Relaxed structures from a DFT study of W on Rh's site at the 1/2⟨110⟩ 60° dislocation in Rh (Fm-3m)

They can include metastable forms and reference structures, such as a clean host or a free molecule. Learned potentials proposed many of the starting structures, and made any amorphous part.

The defect in the dipole's cell (Rh629W), relaxed in PBEsol with the first 426 atoms held:
630
Lattice="40.6923 0 -0.6684 1.2043 26.2167 0.6924 0 0 8.0214" pbc="T T T"
Rh 39.639 9.877 -0.299
Rh 22.783 5.244 -0.15
Rh 38.204 7.618 -0.202
Rh 35.098 9.699 -0.171
Rh 36.579 11.949 -0.233
Rh 33.828 0.95 -0.06
Rh 30.61 3.037 -0.112
Rh 35.337 3.162 -0.056
Rh 27.461 5.187 -0.125
Rh 32.133 5.243 -0.098
Rh 36.815 5.379 -0.078
Rh 24.398 7.395 -0.107
Rh 29.011 7.377 -0.102
Rh 19.806 7.525 -0.113
Rh 33.62 7.463 -0.122
Rh 25.966 9.565 -0.075
Rh 30.534 9.587 -0.102
Rh 21.406 9.667 -0.066
Rh 32.038 11.811 -0.119
Rh 38.6 1.124 0.007
Rh 40.088 3.338 0.003
Rh 2.021 7.829 0.24
Rh 0.868 5.543 0.703
Rh 36.815 22.917 0.705
Rh 38.303 25.131 0.701
Rh 2.701 1.299 0.774
Rh 40.088 20.876 0.786
Rh 41.566 23.092 0.764
Rh 7.524 1.367 0.937
Rh 4.237 3.482 0.891
Rh 40.325 14.306 0.942
Rh 38.699 18.637 0.91
Rh 12.33 1.321 1.006
Rh 9.119 3.534 1.036
Rh 40.47 7.722 1.049
Rh 38.845 12.043 1.031
Rh 37.264 16.377 1.008
Rh 13.991 3.427 1.091
Rh 5.761 5.64 1.101
Rh 37.373 9.78 1.11
Rh 35.793 14.118 1.095
Rh 25.124 5.201 1.198
Rh 29.797 5.202 1.227
Rh 20.435 5.313 1.179
Rh 34.471 5.305 1.249
Rh 15.682 5.508 1.171
Rh 10.679 5.668 1.161
Rh 22.096 7.448 1.227
Rh 26.704 7.371 1.234
Rh 31.317 7.41 1.23
Rh 35.918 7.533 1.186
Rh 17.535 7.624 1.223
Rh 13.092 7.872 1.235
Rh 32.817 9.634 1.207
Rh 34.31 11.87 1.167
Rh 36.211 1.033 1.312
Rh 32.972 3.09 1.255
Rh 37.709 3.246 1.306
Rh 39.172 5.462 1.281
Rh 8.712 7.89 1.279
Rh 23.683 9.601 1.267
Rh 28.251 9.561 1.252
Rh 19.139 9.757 1.275
Rh 14.644 9.988 1.295
Rh 10.167 10.113 1.344
Rh 16.198 12.118 1.341
Rh 4.257 7.856 1.431
Rh 5.706 10.07 1.444
Rh 7.198 12.293 1.428
Rh 11.697 12.292 1.371
Rh 13.247 14.443 1.402
Rh 8.709 14.504 1.432
Rh 14.805 16.59 1.442
Rh 2.382 25.305 1.436
Rh 2.685 12.212 1.54
Rh 4.172 14.444 1.496
Rh 1.112 16.556 1.548
Rh 5.676 16.668 1.478
Rh 10.244 16.691 1.451
Rh 2.59 18.792 1.498
Rh 7.199 18.879 1.478
Rh 11.812 18.861 1.483
Rh 4.077 21.012 1.474
Rh 13.427 21.012 1.526
Rh 8.749 21.069 1.501
Rh 5.6 23.218 1.488
Rh 7.151 25.407 1.544
Rh 1.209 9.975 1.613
Rh 15.054 23.141 1.586
Rh 10.326 23.24 1.551
Rh 11.919 25.398 1.622
Rh 35.906 25.035 1.999
Rh 0.304 1.219 2.051
Rh 1.797 3.434 2.077
Rh 37.731 20.793 2.1
Rh 39.194 23.009 2.075
Rh 40.692 25.222 2.07
Rh 5.11 1.342 2.204
Rh 40.986 18.722 2.196
Rh 9.931 1.367 2.315
Rh 6.673 3.512 2.323
Rh 3.327 5.594 2.303
Rh 41.111 12.137 2.288
Rh 39.531 16.474 2.272
Rh 36.434 18.532 2.334
Rh 14.732 1.227 2.363
Rh 16.392 3.313 2.441
Rh 11.568 3.517 2.406
Rh 39.639 9.877 2.374
Rh 36.579 11.949 2.441
Rh 38.059 14.212 2.351
Rh 22.783 5.244 2.524
Rh 27.461 5.187 2.549
Rh 18.073 5.403 2.511
Rh 13.223 5.612 2.504
Rh 8.193 5.663 2.482
Rh 38.204 7.618 2.472
Rh 35.098 9.699 2.502
Rh 33.828 0.95 2.613
Rh 30.61 3.037 2.562
Rh 35.337 3.162 2.617
Rh 32.133 5.243 2.576
Rh 36.815 5.379 2.596
Rh 24.398 7.395 2.567
Rh 29.011 7.377 2.572
Rh 19.806 7.525 2.561
Rh 33.62 7.463 2.552
Rh 15.296 7.746 2.563
Rh 10.905 7.923 2.589
Rh 25.966 9.565 2.599
Rh 30.534 9.587 2.572
Rh 21.406 9.667 2.608
Rh 16.886 9.868 2.619
Rh 32.038 11.811 2.554
Rh 38.6 1.124 2.681
Rh 40.088 3.338 2.677
Rh 6.492 7.859 2.666
Rh 7.936 10.096 2.723
Rh 12.404 10.082 2.652
Rh 18.446 12.002 2.666
Rh 13.949 12.223 2.691
Rh 9.446 12.31 2.731
Rh 15.511 14.36 2.73
Rh 4.946 12.263 2.812
Rh 6.442 14.485 2.795
Rh 10.978 14.492 2.751
Rh 3.393 16.621 2.843
Rh 7.96 16.694 2.798
Rh 12.528 16.655 2.783
Rh 4.893 18.845 2.82
Rh 14.114 18.809 2.823
Rh 9.506 18.885 2.816
Rh 1.739 20.95 2.801
Rh 6.413 21.054 2.822
Rh 3.238 23.165 2.794
Rh 4.764 25.371 2.82
Rh 2.021 7.829 2.913
Rh 3.464 10.04 2.855
Rh 1.901 14.385 2.884
Rh 11.086 21.055 2.852
Rh 7.963 23.243 2.859
Rh 12.687 23.206 2.908
Rh 9.538 25.418 2.928
Rh 14.3 25.339 2.979
Rh 2.701 1.299 3.447
Rh 0.868 5.543 3.376
Rh 36.815 22.917 3.379
Rh 41.566 23.092 3.438
Rh 38.303 25.131 3.375
Rh 40.088 20.876 3.459
Rh 7.524 1.367 3.611
Rh 4.237 3.482 3.565
Rh 40.325 14.306 3.616
Rh 38.699 18.637 3.584
Rh 12.33 1.321 3.679
Rh 9.119 3.534 3.71
Rh 40.47 7.722 3.722
Rh 38.845 12.043 3.705
Rh 37.264 16.377 3.682
Rh 13.991 3.427 3.765
Rh 15.682 5.508 3.845
Rh 5.761 5.64 3.775
Rh 10.679 5.668 3.835
Rh 37.373 9.78 3.784
Rh 34.31 11.87 3.84
Rh 35.793 14.118 3.769
Rh 32.972 3.09 3.929
Rh 25.124 5.201 3.871
Rh 29.797 5.202 3.901
Rh 20.435 5.313 3.852
Rh 34.471 5.305 3.923
Rh 22.096 7.448 3.901
Rh 26.704 7.371 3.908
Rh 31.317 7.41 3.904
Rh 35.918 7.533 3.86
Rh 17.535 7.624 3.897
Rh 13.092 7.872 3.909
Rh 23.683 9.601 3.941
Rh 28.251 9.561 3.926
Rh 32.817 9.634 3.881
Rh 19.139 9.757 3.949
Rh 36.211 1.033 3.985
Rh 37.709 3.246 3.98
Rh 39.172 5.462 3.955
Rh 8.712 7.89 3.953
Rh 14.644 9.988 3.969
Rh 10.167 10.113 4.018
Rh 16.198 12.118 4.015
Rh 11.697 12.292 4.044
Rh 4.257 7.856 4.105
Rh 5.706 10.07 4.117
Rh 7.198 12.293 4.102
Rh 13.247 14.443 4.076
Rh 8.709 14.504 4.106
Rh 14.805 16.59 4.116
Rh 10.244 16.691 4.125
Rh 4.077 21.012 4.148
Rh 2.382 25.305 4.11
Rh 2.685 12.212 4.213
Rh 4.172 14.444 4.17
Rh 1.112 16.556 4.222
Rh 5.676 16.668 4.152
Rh 2.59 18.792 4.172
Rh 7.199 18.879 4.152
Rh 11.812 18.861 4.156
Rh 13.427 21.012 4.2
Rh 8.749 21.069 4.175
Rh 5.6 23.218 4.161
Rh 10.326 23.24 4.225
Rh 7.151 25.407 4.217
Rh 1.209 9.975 4.286
Rh 15.054 23.141 4.26
Rh 11.919 25.398 4.295
Rh 0.304 1.219 4.725
Rh 39.194 23.009 4.749
Rh 35.906 25.035 4.672
Rh 40.692 25.222 4.744
Rh 1.797 3.434 4.751
Rh 37.731 20.793 4.774
Rh 5.11 1.342 4.877
Rh 39.531 16.474 4.946
Rh 40.986 18.722 4.87
Rh 14.732 1.227 5.036
Rh 9.931 1.367 4.989
Rh 6.672 3.512 4.996
Rh 3.327 5.594 4.977
Rh 39.639 9.877 5.048
Rh 41.111 12.137 4.962
Rh 38.059 14.212 5.025
Rh 36.434 18.532 5.008
Rh 16.392 3.313 5.115
Rh 11.568 3.517 5.079
Rh 38.204 7.618 5.146
Rh 36.579 11.949 5.114
Rh 30.61 3.037 5.236
Rh 22.783 5.244 5.198
Rh 27.461 5.187 5.223
Rh 32.133 5.243 5.25
Rh 18.073 5.403 5.184
Rh 13.223 5.612 5.177
Rh 8.193 5.663 5.156
Rh 24.398 7.395 5.241
Rh 29.011 7.377 5.246
Rh 19.806 7.525 5.234
Rh 33.62 7.463 5.226
Rh 15.296 7.746 5.237
Rh 30.534 9.587 5.246
Rh 35.098 9.699 5.176
Rh 32.038 11.811 5.228
Rh 33.828 0.95 5.287
Rh 35.337 3.162 5.291
Rh 40.088 3.338 5.35
Rh 36.815 5.379 5.27
Rh 6.492 7.859 5.34
Rh 10.905 7.923 5.263
Rh 25.966 9.565 5.272
Rh 21.406 9.667 5.282
Rh 16.886 9.868 5.293
Rh 12.404 10.082 5.325
Rh 18.446 12.002 5.34
Rh 38.6 1.124 5.354
Rh 7.936 10.096 5.397
Rh 13.949 12.223 5.365
Rh 9.446 12.31 5.404
Rh 15.511 14.36 5.403
Rh 10.978 14.492 5.425
Rh 3.464 10.04 5.529
Rh 4.946 12.263 5.486
Rh 6.442 14.485 5.469
Rh 3.393 16.621 5.517
Rh 7.96 16.694 5.472
Rh 12.528 16.655 5.456
Rh 4.893 18.845 5.494
Rh 14.114 18.809 5.497
Rh 9.506 18.885 5.49
Rh 1.739 20.95 5.475
Rh 6.413 21.054 5.496
Rh 11.086 21.055 5.526
Rh 3.238 23.165 5.468
Rh 7.963 23.243 5.533
Rh 4.764 25.371 5.494
Rh 2.021 7.829 5.587
Rh 1.901 14.385 5.557
Rh 12.687 23.206 5.582
Rh 9.538 25.418 5.602
Rh 14.3 25.339 5.653
Rh 0.868 5.543 6.05
Rh 38.303 25.131 6.049
Rh 2.701 1.299 6.121
Rh 40.088 20.876 6.133
Rh 36.815 22.917 6.052
Rh 41.566 23.092 6.112
Rh 4.237 3.482 6.239
Rh 7.524 1.367 6.284
Rh 40.325 14.306 6.29
Rh 38.699 18.637 6.258
Rh 12.33 1.321 6.353
Rh 13.991 3.427 6.438
Rh 9.119 3.534 6.383
Rh 5.761 5.64 6.449
Rh 40.47 7.722 6.396
Rh 38.845 12.043 6.378
Rh 35.793 14.118 6.442
Rh 37.264 16.377 6.356
Rh 25.124 5.201 6.545
Rh 20.435 5.313 6.526
Rh 15.682 5.508 6.518
Rh 10.679 5.668 6.509
Rh 35.918 7.533 6.533
Rh 37.373 9.78 6.457
Rh 34.31 11.87 6.514
Rh 32.972 3.09 6.603
Rh 29.797 5.202 6.575
Rh 34.471 5.305 6.596
Rh 39.172 5.462 6.629
Rh 22.096 7.448 6.574
Rh 26.704 7.371 6.581
Rh 31.317 7.41 6.577
Rh 17.535 7.624 6.571
Rh 8.712 7.89 6.627
Rh 13.092 7.872 6.583
Rh 23.683 9.601 6.614
Rh 28.251 9.561 6.599
Rh 32.817 9.634 6.554
Rh 19.139 9.757 6.622
Rh 14.644 9.988 6.643
Rh 36.211 1.033 6.659
Rh 37.709 3.246 6.654
Rh 10.167 10.113 6.691
Rh 16.198 12.118 6.689
Rh 11.697 12.292 6.718
Rh 4.257 7.856 6.778
Rh 5.706 10.071 6.791
Rh 7.198 12.293 6.775
Rh 4.172 14.444 6.843
Rh 13.247 14.443 6.75
Rh 8.709 14.504 6.78
Rh 14.805 16.59 6.79
Rh 5.676 16.668 6.826
Rh 10.244 16.691 6.799
Rh 2.59 18.792 6.846
Rh 7.199 18.879 6.826
Rh 11.812 18.861 6.83
Rh 4.077 21.012 6.821
Rh 8.749 21.069 6.848
Rh 5.6 23.218 6.835
Rh 2.382 25.305 6.784
Rh 2.685 12.212 6.887
Rh 1.112 16.556 6.895
Rh 13.427 21.012 6.874
Rh 15.054 23.141 6.934
Rh 10.326 23.24 6.898
Rh 7.151 25.407 6.891
Rh 1.209 9.975 6.96
Rh 11.919 25.398 6.969
Rh 35.906 25.035 7.346
Rh 0.304 1.219 7.398
Rh 1.797 3.434 7.424
Rh 37.731 20.793 7.447
Rh 39.194 23.009 7.422
Rh 40.692 25.222 7.417
Rh 40.986 18.722 7.544
Rh 5.11 1.342 7.551
Rh 41.111 12.137 7.635
Rh 39.531 16.474 7.62
Rh 14.732 1.227 7.71
Rh 9.931 1.367 7.662
Rh 6.672 3.512 7.67
Rh 3.327 5.594 7.651
Rh 38.059 14.212 7.698
Rh 36.434 18.532 7.681
Rh 16.392 3.313 7.788
Rh 11.568 3.517 7.753
Rh 8.193 5.663 7.829
Rh 18.073 5.403 7.858
Rh 13.223 5.612 7.851
Rh 15.296 7.746 7.911
Rh 10.905 7.924 7.936
Rh 6.492 7.859 8.014
Rh 16.886 9.868 7.967
Rh 12.404 10.082 7.999
Rh 18.446 12.002 8.014
Rh 13.949 12.223 8.038
Rh 7.936 10.096 8.07
Rh 9.446 12.31 8.078
Rh 15.511 14.36 8.078
Rh 6.442 14.485 8.143
Rh 10.978 14.492 8.1
Rh 7.96 16.694 8.146
Rh 12.528 16.655 8.131
Rh 1.739 20.95 8.149
Rh 3.238 23.165 8.142
Rh 3.464 10.04 8.202
Rh 4.946 12.263 8.16
Rh 1.901 14.385 8.232
Rh 3.393 16.621 8.191
Rh 4.893 18.845 8.168
Rh 14.114 18.809 8.171
Rh 9.506 18.885 8.164
Rh 6.413 21.054 8.171
Rh 11.086 21.055 8.2
Rh 7.963 23.243 8.207
Rh 4.764 25.371 8.168
Rh 12.687 23.206 8.256
Rh 14.3 25.339 8.327
Rh 9.538 25.418 8.276
Rh 19.527 1.004 -0.281
Rh 24.294 0.857 -0.245
Rh 29.067 0.854 -0.164
Rh 25.886 3.017 -0.174
Rh 21.157 3.115 -0.21
Rh 33.526 14.042 -0.164
Rh 27.501 11.752 -0.057
Rh 29.012 13.966 -0.053
Rh 22.964 11.812 -0.027
Rh 24.512 13.964 0.005
Rh 26.04 16.151 0.029
Rh 23.101 18.367 0.142
Rh 27.481 18.405 0.104
W 25.566 20.576 0.216
Rh 30.448 20.617 0.281
Rh 27.074 22.704 0.332
Rh 22.237 22.815 0.285
Rh 23.892 24.929 0.373
Rh 28.722 24.913 0.449
Rh 31.975 22.771 0.493
Rh 33.511 24.956 0.604
Rh 35.346 20.711 0.674
Rh 17.132 1.115 1.041
Rh 26.676 0.841 1.125
Rh 21.912 0.917 1.069
Rh 23.524 3.051 1.141
Rh 18.782 3.204 1.115
Rh 34.188 18.426 1.134
Rh 31.45 0.887 1.231
Rh 28.249 3.015 1.192
Rh 31.264 13.993 1.237
Rh 32.744 16.214 1.192
Rh 25.233 11.763 1.297
Rh 29.768 11.772 1.254
Rh 20.7 11.894 1.32
Rh 26.764 13.948 1.315
Rh 28.264 16.171 1.326
Rh 22.258 14.026 1.358
Rh 17.764 14.253 1.383
Rh 23.803 16.163 1.395
Rh 19.321 16.384 1.431
Rh 29.71 18.402 1.388
Rh 25.277 18.348 1.478
Rh 20.905 18.506 1.49
Rh 16.403 18.731 1.489
Rh 23.051 20.632 1.541
Rh 18.142 20.852 1.537
Rh 28.011 20.597 1.571
Rh 24.67 22.717 1.631
Rh 19.83 22.936 1.607
Rh 29.543 22.741 1.731
Rh 26.288 24.891 1.735
Rh 21.491 25.019 1.688
Rh 16.688 25.247 1.659
Rh 32.896 20.661 1.76
Rh 31.107 24.913 1.853
Rh 34.419 22.823 1.974
Rh 24.294 0.862 2.428
Rh 19.524 1.005 2.391
Rh 35.001 16.279 2.436
Rh 29.062 0.851 2.509
Rh 25.886 3.018 2.5
Rh 21.158 3.111 2.465
Rh 33.525 14.042 2.509
Rh 22.964 11.81 2.647
Rh 27.501 11.752 2.617
Rh 29.012 13.966 2.621
Rh 30.501 16.187 2.604
Rh 31.952 18.395 2.615
Rh 24.511 13.959 2.679
Rh 20.011 14.135 2.709
Rh 26.044 16.123 2.707
Rh 21.563 16.261 2.754
Rh 17.07 16.498 2.775
Rh 23.1 18.371 2.821
Rh 27.485 18.365 2.775
Rh 18.669 18.63 2.827
Rh 25.578 20.582 2.854
Rh 20.515 20.743 2.886
Rh 15.778 20.944 2.871
Rh 17.434 23.05 2.934
Rh 30.486 20.617 2.965
Rh 27.109 22.73 3.018
Rh 22.237 22.813 2.959
Rh 19.085 25.136 3.009
Rh 23.878 24.949 3.057
Rh 28.695 24.893 3.116
Rh 31.99 22.777 3.168
Rh 35.343 20.711 3.348
Rh 33.515 24.959 3.277
Rh 21.91 0.918 3.745
Rh 17.132 1.114 3.715
Rh 26.675 0.841 3.797
Rh 23.524 3.052 3.816
Rh 18.78 3.204 3.789
Rh 34.19 18.424 3.808
Rh 31.45 0.887 3.904
Rh 28.248 3.014 3.865
Rh 29.768 11.774 3.928
Rh 31.264 13.994 3.911
Rh 32.744 16.213 3.867
Rh 25.233 11.76 3.972
Rh 20.7 11.894 3.994
Rh 26.765 13.942 3.993
Rh 22.259 14.028 4.032
Rh 28.272 16.165 4
Rh 17.763 14.253 4.057
Rh 23.805 16.167 4.07
Rh 19.321 16.384 4.104
Rh 25.289 18.342 4.143
Rh 29.715 18.4 4.059
Rh 20.903 18.506 4.162
Rh 16.4 18.73 4.163
Rh 23.007 20.632 4.221
Rh 28.044 20.594 4.242
Rh 18.133 20.852 4.214
Rh 24.651 22.733 4.312
Rh 19.824 22.939 4.282
Rh 16.689 25.246 4.332
Rh 32.904 20.661 4.437
Rh 29.552 22.746 4.406
Rh 26.278 24.891 4.408
Rh 21.484 25.019 4.362
Rh 31.11 24.916 4.525
Rh 34.419 22.826 4.648
Rh 24.294 0.861 5.104
Rh 19.524 1.005 5.067
Rh 21.158 3.113 5.136
Rh 35.001 16.279 5.111
Rh 29.064 0.852 5.182
Rh 25.886 3.018 5.174
Rh 33.525 14.042 5.184
Rh 22.964 11.811 5.321
Rh 27.501 11.753 5.291
Rh 29.012 13.966 5.296
Rh 30.502 16.186 5.28
Rh 31.953 18.394 5.29
Rh 24.511 13.96 5.353
Rh 20.011 14.135 5.382
Rh 26.044 16.132 5.37
Rh 21.562 16.261 5.428
Rh 17.07 16.498 5.449
Rh 27.485 18.372 5.449
Rh 23.101 18.371 5.488
Rh 18.668 18.63 5.502
Rh 20.515 20.741 5.548
Rh 15.778 20.943 5.545
Rh 25.581 20.599 5.604
Rh 30.485 20.616 5.622
Rh 22.235 22.811 5.633
Rh 17.433 23.05 5.61
Rh 27.115 22.742 5.679
Rh 23.873 24.951 5.71
Rh 19.084 25.135 5.684
Rh 31.986 22.777 5.842
Rh 28.697 24.896 5.794
Rh 35.342 20.712 6.021
Rh 33.515 24.959 5.952
Rh 21.912 0.916 6.421
Rh 17.132 1.115 6.389
Rh 26.676 0.841 6.471
Rh 28.248 3.015 6.539
Rh 23.524 3.051 6.49
Rh 18.782 3.203 6.463
Rh 32.744 16.215 6.542
Rh 34.188 18.426 6.483
Rh 31.452 0.887 6.578
Rh 25.233 11.763 6.646
Rh 29.768 11.772 6.602
Rh 31.264 13.993 6.585
Rh 20.7 11.894 6.667
Rh 26.763 13.948 6.667
Rh 22.258 14.027 6.706
Rh 17.764 14.253 6.731
Rh 23.804 16.166 6.746
Rh 28.267 16.171 6.674
Rh 29.708 18.411 6.736
Rh 19.321 16.385 6.778
Rh 25.281 18.345 6.805
Rh 20.906 18.507 6.835
Rh 16.403 18.731 6.838
Rh 23.053 20.636 6.899
Rh 28.008 20.61 6.915
Rh 18.141 20.853 6.89
Rh 24.677 22.723 7.001
Rh 19.829 22.936 6.957
Rh 21.49 25.019 7.036
Rh 16.688 25.246 7.006
Rh 32.891 20.662 7.109
Rh 29.548 22.748 7.08
Rh 26.29 24.895 7.083
Rh 31.111 24.916 7.199
Rh 34.416 22.822 7.323
Rh 35.001 16.279 7.784
Rh 30.499 16.188 7.953
Rh 31.948 18.4 7.966
Rh 20.01 14.134 8.056
Rh 21.561 16.259 8.102
Rh 17.07 16.498 8.123
Rh 18.672 18.63 8.175
Rh 20.555 20.742 8.227
Rh 15.777 20.943 8.219
Rh 17.433 23.049 8.283
Rh 19.085 25.136 8.357
